Relaxed surfaces of DyVO3 (Pnma)

Miller indices refer to the conventional cell with roughly a = 5.6 Å, b = 7.6 Å, c = 5.3 Å. A slab's termination, or an adsorbate's site, needn't be the most stable one. Unless it was free, the lattice is the bulk crystal's, which may come from another functional.

A (121) slab (12 Dy, 36 O and 12 V atoms), relaxed in r2SCAN+U:
60
Lattice="7.7072 0 0 -0.4565 10.7701 0 0 0 23.006" pbc="T T F"
O 6.972 9.033 7.762
O 3.749 1.698 7.862
O 7.536 3.446 7.949
O 3.982 7.03 7.966
O 2.008 5.04 8.242
Dy 1.931 2.777 8.62
V -0.28 10.439 8.726
V 4.03 0.074 8.765
Dy 5.63 2.726 8.754
V 3.784 5.396 8.816
O 6.025 0.513 8.898
V 0.117 5.094 8.873
O 1.744 10.095 8.856
Dy 2.194 7.92 9.042
Dy 5.816 7.74 9.051
O 5.77 5.24 9.28
O 0.244 6.973 9.655
O 4.17 9.084 9.819
O 0.794 1.413 9.949
O 3.581 3.603 9.908
O 3.225 6.4 10.431
O 0.514 4.272 10.517
O 7.196 9.548 10.526
O 3.796 0.824 10.573
O 6.039 2.548 10.907
Dy 5.891 0.094 11.193
Dy 1.431 10.754 11.369
V 0.224 2.528 11.506
V 4.076 2.531 11.504
O 5.761 7.3 11.529
V -0.003 7.913 11.508
V 3.846 7.914 11.508
O 1.937 8.525 11.496
Dy 6.271 5.075 11.649
Dy 2.26 4.967 11.822
O 2.115 2.512 12.104
O 4.358 4.236 12.439
O 7.635 0.789 12.503
O 0.5 6.283 12.5
O 4.478 9.426 12.583
O 4.57 1.457 13.103
O 7.364 3.644 13.068
O 3.526 6.741 13.198
O -0.251 8.857 13.384
O 1.932 10.589 13.728
Dy 5.5 7.901 13.967
Dy 1.881 8.083 13.972
O 2.129 4.541 14.117
V -0.128 10.735 14.141
O 5.952 5.726 14.166
V 3.916 10.433 14.197
Dy 2.521 2.327 14.256
V 4.123 4.979 14.251
V 0.274 5.385 14.296
Dy 6.218 2.281 14.395
O 6.135 0.033 14.777
O 3.718 8.796 15.047
O 0.618 1.604 15.071
O 4.399 3.354 15.155
O 0.733 6.785 15.266

A (121) slab with H added as an adsorbate (12 Dy, 1 H, 36 O and 12 V atoms, net moment 1 μB), relaxed in r2SCAN+U with the first 20 atoms held:
61
Lattice="7.7072 0 0 -0.4565 10.7701 0 0 0 23.006" pbc="T T F"
O 6.981 9.017 6.51
O 3.712 1.698 6.635
O 7.521 3.427 6.702
O 3.966 7.027 6.711
O 1.961 5.085 7.007
Dy 1.905 2.778 7.436
V 4.005 0.065 7.53
Dy 5.612 2.706 7.499
V 0.098 5.114 7.53
V -0.283 10.436 7.472
O 6.011 0.509 7.642
V 3.781 5.402 7.556
O 1.73 10.084 7.603
Dy 5.806 7.755 7.799
Dy 2.17 7.913 7.813
O 5.792 5.249 7.979
O 0.214 6.962 8.457
O 3.602 3.615 8.646
O 4.157 9.078 8.559
O 0.78 1.38 8.71
O 3.218 6.39 9.173
O 3.772 0.826 9.33
O 0.56 4.26 9.252
O 7.17 9.538 9.265
O 6.036 2.546 9.647
Dy 5.892 0.092 9.945
Dy 1.397 10.756 10.14
V 4.076 2.536 10.249
V 3.848 7.907 10.243
O 1.947 8.54 10.228
V 0.224 2.528 10.253
O 5.741 7.289 10.271
V -0.008 7.904 10.255
Dy 6.311 5.081 10.356
Dy 2.26 4.974 10.605
O 2.118 2.507 10.859
O 4.402 4.234 11.177
O 7.588 0.803 11.273
O 0.534 6.323 11.287
O 4.439 9.438 11.326
O 7.356 3.66 11.788
O 4.542 1.424 11.856
O 3.533 6.751 11.93
O -0.234 8.838 12.091
O 1.898 10.55 12.509
Dy 1.898 8.091 12.647
Dy 5.49 7.917 12.694
O 2.224 4.525 12.902
V 3.91 10.427 12.948
Dy 2.559 2.349 13.015
V 4.181 4.965 13.006
V 0.252 5.28 13.043
O 5.914 5.802 13.014
V -0.105 10.696 12.975
Dy 6.253 2.243 13.051
O 5.731 10.712 13.502
O 0.64 1.619 13.811
O 3.689 8.801 13.8
O 4.482 3.312 13.893
O 0.818 6.935 14.214
H 1.244 6.774 15.058

A (121) slab with H added as an adsorbate (12 Dy, 1 H, 36 O and 12 V atoms, net moment 1 μB), relaxed in r2SCAN+U with the first 20 atoms held:
61
Lattice="7.7072 0 0 -0.4565 10.7701 0 0 0 23.006" pbc="T T F"
O 6.981 9.017 6.51
O 3.712 1.698 6.635
O 7.521 3.427 6.702
O 3.966 7.027 6.711
O 1.961 5.085 7.007
Dy 1.905 2.778 7.436
V 4.005 0.065 7.53
Dy 5.612 2.706 7.499
V 0.098 5.114 7.53
V -0.283 10.436 7.472
O 6.011 0.509 7.642
V 3.781 5.402 7.556
O 1.73 10.084 7.603
Dy 5.806 7.755 7.799
Dy 2.17 7.913 7.813
O 5.792 5.249 7.979
O 0.214 6.962 8.457
O 3.602 3.615 8.646
O 4.157 9.078 8.559
O 0.78 1.38 8.71
O 0.566 4.226 9.232
O 3.226 6.401 9.174
O 3.773 0.807 9.339
O 7.176 9.557 9.278
O 6.022 2.567 9.65
Dy 5.9 0.105 9.964
V 4.071 2.53 10.228
Dy 1.389 10.765 10.182
V 0.219 2.535 10.253
O 5.733 7.273 10.267
V -0.012 7.913 10.261
V 3.848 7.924 10.256
O 1.956 8.546 10.255
Dy 6.301 5.062 10.358
Dy 2.254 4.967 10.554
O 2.131 2.509 10.838
O 4.38 4.226 11.186
O 0.512 6.269 11.235
O 7.573 0.897 11.33
O 4.485 9.433 11.353
O 4.534 1.451 11.835
O 7.396 3.682 11.812
O 3.529 6.736 11.95
O -0.247 8.817 12.032
O 1.941 10.614 12.559
Dy 5.527 7.872 12.681
Dy 1.891 8.094 12.703
O 2.138 4.537 12.856
O 5.957 5.708 12.93
Dy 2.589 2.333 12.957
Dy 6.165 2.307 13.032
V 4.117 5.009 12.973
V 0.279 5.385 13.028
V 3.936 10.421 12.996
V -0.141 10.662 13.032
O 6.076 0.162 13.67
O 3.758 8.766 13.801
O 4.382 3.343 13.864
O 0.726 6.812 13.991
O 0.631 1.807 14.08
H 0.571 1.688 15.032

A (121) slab with H added as an adsorbate (12 Dy, 1 H, 36 O and 12 V atoms, net moment 1 μB), relaxed in r2SCAN+U with the first 20 atoms held:
61
Lattice="7.7072 0 0 -0.4565 10.7701 0 0 0 23.006" pbc="T T F"
O 6.981 9.017 6.51
O 3.712 1.698 6.635
O 7.521 3.427 6.702
O 3.966 7.027 6.711
O 1.961 5.085 7.007
Dy 1.905 2.778 7.436
V 4.005 0.065 7.53
Dy 5.612 2.706 7.499
V 0.098 5.114 7.53
V -0.283 10.436 7.472
O 6.011 0.509 7.642
V 3.781 5.402 7.556
O 1.73 10.084 7.603
Dy 5.806 7.755 7.799
Dy 2.17 7.913 7.813
O 5.792 5.249 7.979
O 0.214 6.962 8.457
O 3.602 3.615 8.646
O 4.157 9.078 8.559
O 0.78 1.38 8.71
O 0.561 4.257 9.241
O 3.215 6.386 9.171
O 3.78 0.816 9.347
O 7.176 9.548 9.263
O 6.03 2.543 9.657
Dy 5.9 0.087 9.935
Dy 1.403 10.752 10.143
V 0.219 2.536 10.235
V -0.002 7.906 10.243
V 3.839 7.922 10.24
O 1.946 8.546 10.212
V 4.073 2.54 10.263
O 5.74 7.301 10.261
Dy 6.284 5.083 10.387
Dy 2.255 4.967 10.594
O 2.107 2.496 10.845
O 4.383 4.2 11.222
O 7.559 0.833 11.299
O 0.527 6.302 11.255
O 4.449 9.459 11.324
O 7.387 3.68 11.778
O 4.511 1.482 11.933
O 3.518 6.784 11.897
O -0.228 8.859 12.049
O 1.889 10.571 12.52
Dy 5.51 7.914 12.671
Dy 1.892 8.078 12.7
O 2.068 4.491 12.906
O 6.045 5.795 12.931
Dy 6.33 2.238 13.006
Dy 2.482 2.349 12.989
V 4.082 5.094 13.015
V 3.908 10.431 12.952
V -0.114 10.663 12.964
V 0.276 5.427 13.062
O 5.739 10.707 13.497
O 0.623 1.6 13.817
O 3.718 8.796 13.797
O 0.81 6.81 14.04
O 4.478 3.187 14.137
H 4.485 3.372 15.08

A (121) slab with H added as an adsorbate (12 Dy, 1 H, 36 O and 12 V atoms, net moment 1 μB), relaxed in r2SCAN+U with the first 20 atoms held:
61
Lattice="7.7072 0 0 -0.4565 10.7701 0 0 0 23.006" pbc="T T F"
O 6.981 9.017 6.51
O 3.712 1.698 6.635
O 7.521 3.427 6.702
O 3.966 7.027 6.711
O 1.961 5.085 7.007
Dy 1.905 2.778 7.436
V 4.005 0.065 7.53
Dy 5.612 2.706 7.499
V 0.098 5.114 7.53
V -0.283 10.436 7.472
O 6.011 0.509 7.642
V 3.781 5.402 7.556
O 1.73 10.084 7.603
Dy 5.806 7.755 7.799
Dy 2.17 7.913 7.813
O 5.792 5.249 7.979
O 0.214 6.962 8.457
O 3.602 3.615 8.646
O 4.157 9.078 8.559
O 0.78 1.38 8.71
O 0.567 4.227 9.233
O 3.222 6.401 9.177
O 7.172 9.552 9.251
O 3.767 0.803 9.352
O 6.025 2.567 9.643
Dy 5.913 0.122 9.942
Dy 1.812 0.011 10.185
V 0.014 7.923 10.231
V 0.213 2.531 10.271
V 4.074 2.53 10.262
O 5.757 7.287 10.28
V 3.858 7.905 10.264
O 1.982 8.571 10.266
Dy 6.293 5.056 10.353
Dy 2.249 4.962 10.551
O 2.121 2.499 10.876
O 4.358 4.267 11.158
O 0.532 6.3 11.235
O 7.58 0.846 11.298
O 4.533 9.409 11.394
O 4.603 1.467 11.826
O 7.382 3.696 11.802
O 3.553 6.809 11.973
O -0.184 8.888 11.951
Dy 5.695 7.862 12.661
Dy 1.86 8.133 12.69
O 2.007 10.603 12.69
V 3.975 10.505 12.809
O 2.124 4.605 12.872
O 5.967 5.705 12.885
V 4.127 5.001 12.971
V 0.272 5.397 13.008
Dy 2.46 2.38 13.056
V -0.108 10.739 13.097
Dy 6.266 2.304 13.151
O 6.03 0.101 13.684
O 0.597 1.796 13.936
O 4.39 3.384 13.881
O 0.587 6.919 13.925
O 3.846 8.673 13.94
H 3.953 8.932 14.859

A (121) slab with H added as an adsorbate (12 Dy, 1 H, 36 O and 12 V atoms, net moment 1 μB), relaxed in r2SCAN+U with the first 20 atoms held:
61
Lattice="7.7072 0 0 -0.4565 10.7701 0 0 0 23.006" pbc="T T F"
O 6.981 9.017 6.51
O 3.712 1.698 6.635
O 7.521 3.427 6.702
O 3.966 7.027 6.711
O 1.961 5.085 7.007
Dy 1.905 2.778 7.436
V 4.005 0.065 7.53
Dy 5.612 2.706 7.499
V 0.098 5.114 7.53
V -0.283 10.436 7.472
O 6.011 0.509 7.642
V 3.781 5.402 7.556
O 1.73 10.084 7.603
Dy 5.806 7.755 7.799
Dy 2.17 7.913 7.813
O 5.792 5.249 7.979
O 0.214 6.962 8.457
O 3.602 3.615 8.646
O 4.157 9.078 8.559
O 0.78 1.38 8.71
O 0.569 4.243 9.236
O 3.219 6.386 9.173
O 3.775 0.814 9.341
O 7.157 9.54 9.256
O 6.046 2.566 9.646
Dy 5.863 0.065 9.982
V 0.003 7.911 10.222
O 1.954 8.535 10.213
Dy 1.389 10.755 10.156
V 0.226 2.523 10.254
V 4.094 2.531 10.252
O 5.747 7.292 10.274
V 3.848 7.897 10.25
Dy 6.313 5.069 10.358
Dy 2.262 4.945 10.562
O 2.13 2.491 10.862
O 4.386 4.259 11.157
O 0.554 6.308 11.242
O 7.568 0.819 11.29
O 4.385 9.382 11.395
O 4.625 1.467 11.827
O 7.398 3.691 11.801
O 3.562 6.776 11.976
O -0.218 8.881 11.996
O 1.879 10.548 12.501
Dy 1.898 8.13 12.631
Dy 5.604 7.916 12.653
O 2.166 4.548 12.879
O 6.002 5.759 12.888
Dy 2.596 2.322 13.014
V 4.169 5.001 12.97
V 0.314 5.415 13.025
V 3.969 10.544 13.008
V -0.071 10.725 12.996
Dy 6.302 2.271 13.076
O 5.808 10.711 13.599
O 0.683 1.641 13.821
O 4.496 3.377 13.86
O 0.734 6.883 13.951
O 3.791 8.661 14.009
H 3.797 8.748 14.966

A (121) slab with H added as an adsorbate (12 Dy, 1 H, 36 O and 12 V atoms, net moment 1 μB), relaxed in r2SCAN+U with the first 20 atoms held:
61
Lattice="7.7072 0 0 -0.4565 10.7701 0 0 0 23.006" pbc="T T F"
O 6.981 9.017 6.51
O 3.712 1.698 6.635
O 7.521 3.427 6.702
O 3.966 7.027 6.711
O 1.961 5.085 7.007
Dy 1.905 2.778 7.436
V 4.005 0.065 7.53
Dy 5.612 2.706 7.499
V 0.098 5.114 7.53
V -0.283 10.436 7.472
O 6.011 0.509 7.642
V 3.781 5.402 7.556
O 1.73 10.084 7.603
Dy 5.806 7.755 7.799
Dy 2.17 7.913 7.813
O 5.792 5.249 7.979
O 0.214 6.962 8.457
O 3.602 3.615 8.646
O 4.157 9.078 8.559
O 0.78 1.38 8.71
O 3.217 6.388 9.174
O 3.771 0.825 9.33
O 0.56 4.263 9.253
O 7.17 9.54 9.262
O 6.036 2.544 9.649
Dy 5.891 0.091 9.945
Dy 1.397 10.754 10.138
V 4.076 2.537 10.249
V 3.848 7.906 10.242
O 1.949 8.54 10.223
V 0.223 2.53 10.253
O 5.741 7.291 10.27
V -0.007 7.907 10.253
Dy 6.312 5.085 10.363
Dy 2.259 4.978 10.607
O 2.118 2.51 10.861
O 4.4 4.232 11.177
O 7.585 0.806 11.275
O 0.532 6.326 11.288
O 4.439 9.434 11.327
O 7.363 3.659 11.791
O 4.541 1.421 11.856
O 3.528 6.749 11.927
O -0.233 8.846 12.075
O 1.898 10.548 12.508
Dy 1.9 8.088 12.649
Dy 5.499 7.915 12.694
O 2.221 4.531 12.915
V 3.911 10.422 12.95
Dy 6.254 2.239 13.048
Dy 2.559 2.346 13.011
V 4.176 4.963 13.006
V 0.248 5.281 13.041
O 5.913 5.798 12.998
V -0.103 10.693 12.973
O 5.732 10.71 13.502
O 0.643 1.616 13.81
O 3.693 8.797 13.801
O 4.486 3.314 13.89
O 0.766 6.972 14.199
H 1.094 6.832 15.089

A (121) slab (12 Dy, 36 O and 12 V atoms), relaxed in r2SCAN+U with the first 20 atoms held:
60
Lattice="7.7072 0 0 -0.4565 10.7701 0 0 0 23.006" pbc="T T F"
O 6.981 9.017 6.51
O 3.712 1.698 6.635
O 7.521 3.427 6.702
O 3.966 7.027 6.711
O 1.961 5.085 7.007
Dy 1.905 2.778 7.436
V 4.005 0.065 7.53
Dy 5.612 2.706 7.499
V 0.098 5.114 7.53
V -0.283 10.436 7.472
O 6.011 0.509 7.642
V 3.781 5.402 7.556
O 1.73 10.084 7.603
Dy 5.806 7.755 7.799
Dy 2.17 7.913 7.813
O 5.792 5.249 7.979
O 0.214 6.962 8.457
O 3.602 3.615 8.646
O 4.157 9.078 8.559
O 0.78 1.38 8.71
O 0.561 4.245 9.237
O 3.224 6.395 9.172
O 3.774 0.819 9.337
O 7.173 9.537 9.258
O 6.036 2.551 9.652
Dy 5.899 0.092 9.948
Dy 1.396 10.749 10.15
O 1.957 8.537 10.239
V 0.223 2.528 10.253
V 4.077 2.528 10.253
O 5.741 7.288 10.266
V -0.005 7.912 10.252
V 3.849 7.913 10.254
Dy 6.301 5.075 10.359
Dy 2.256 4.963 10.56
O 2.118 2.505 10.854
O 4.379 4.237 11.172
O 0.525 6.288 11.248
O 7.592 0.811 11.27
O 4.472 9.431 11.334
O 7.376 3.676 11.8
O 4.552 1.441 11.863
O 3.541 6.749 11.951
O -0.223 8.866 12.044
O 1.907 10.577 12.529
Dy 5.529 7.916 12.695
Dy 1.892 8.07 12.708
O 2.143 4.55 12.868
O 5.968 5.744 12.903
Dy 2.543 2.353 13.007
V 4.149 4.992 12.979
V 0.273 5.391 13.034
V 3.916 10.424 12.951
V -0.106 10.713 12.977
Dy 6.251 2.276 13.071
O 5.737 10.736 13.499
O 0.636 1.626 13.805
O 3.729 8.8 13.797
O 4.444 3.36 13.872
O 0.712 6.812 13.997
